Relaxed surfaces of ScSi2 (I41/amd)

Miller indices refer to the conventional cell with roughly a = 3.8 Å, c = 14.7 Å. A slab's termination, or an adsorbate's site, needn't be the most stable one. Unless it was free, the lattice is the bulk crystal's, which may come from another functional.

A (105) slab (10 Sc and 20 Si atoms), relaxed in r2SCAN with the first 8 atoms held:
30
Lattice="3.7122 0 0 -1.8561 11.9381 0 0 0 25.314" pbc="T T F"
Si -0.928 8.439 10.859
Si 0.928 4.685 12.12
Sc 2.784 2.495 12.365
Si 0.928 0.306 12.61
Si -0.928 9.932 12.704
Sc 0.928 7.743 12.949
Si 2.784 5.553 13.194
Si 0.928 1.799 14.455
Si 0.928 10.614 7.484
Si 0.928 6.396 7.852
Si 0.928 4.039 8.078
Sc -0.928 8.618 8.137
Si -0.928 11.666 8.34
Sc 2.784 1.93 8.603
Si 0.928 7.516 9.894
Sc 2.784 5.419 10.089
Si 0.928 3.252 10.273
Si 0.928 0.919 10.396
Sc 0.928 10.671 10.624
Sc 0.928 11.505 14.69
Si -0.928 9.319 14.918
Si -0.928 6.986 15.041
Sc 0.928 4.819 15.225
Si 2.784 2.721 15.42
Sc 0.928 8.308 16.711
Si -0.928 10.51 16.974
Sc 0.928 1.62 17.177
Si -0.928 6.199 17.236
Si 2.784 3.842 17.462
Si 0.928 11.562 17.83

A (107) slab (12 Sc and 24 Si atoms), relaxed in r2SCAN with the first 15 atoms held:
36
Lattice="3.7122 0 0 -1.8561 15.0067 0 0 0 25.947" pbc="T T F"
Si 0.928 7.317 11.067
Sc -0.928 9.518 11.165
Si 0.928 11.719 11.264
Si 0.928 14.017 11.531
Sc 0.928 1.211 11.63
Si 2.784 3.412 11.728
Si 0.928 4.103 12.924
Sc 2.784 6.304 13.023
Si 0.928 8.505 13.122
Si 0.928 10.803 13.389
Sc -0.928 13.004 13.487
Si 2.784 0.198 13.586
Si 0.928 0.89 14.782
Sc 2.784 3.09 14.88
Si 0.928 5.291 14.979
Si 2.784 3.469 7.699
Si 2.785 5.817 7.774
Sc 0.928 1.498 8.026
Si -0.928 10 7.992
Sc 0.928 7.928 8.384
Si 0.928 10.789 9.095
Si 0.928 14.933 9.285
Si 2.784 2.298 9.744
Sc -0.928 12.895 9.663
Sc 0.928 4.512 9.833
Si 2.784 6.595 9.962
Sc -0.928 9.665 15.104
Si 0.928 7.587 15.267
Si 0.928 11.923 15.43
Sc 0.928 14.573 16.361
Sc 2.784 6.266 16.805
Si 0.927 1.759 16.935
Si -0.928 12.203 16.861
Si 0.928 4.135 17.005
Si 0.928 8.713 17.407
Si -0.928 10.004 18.002
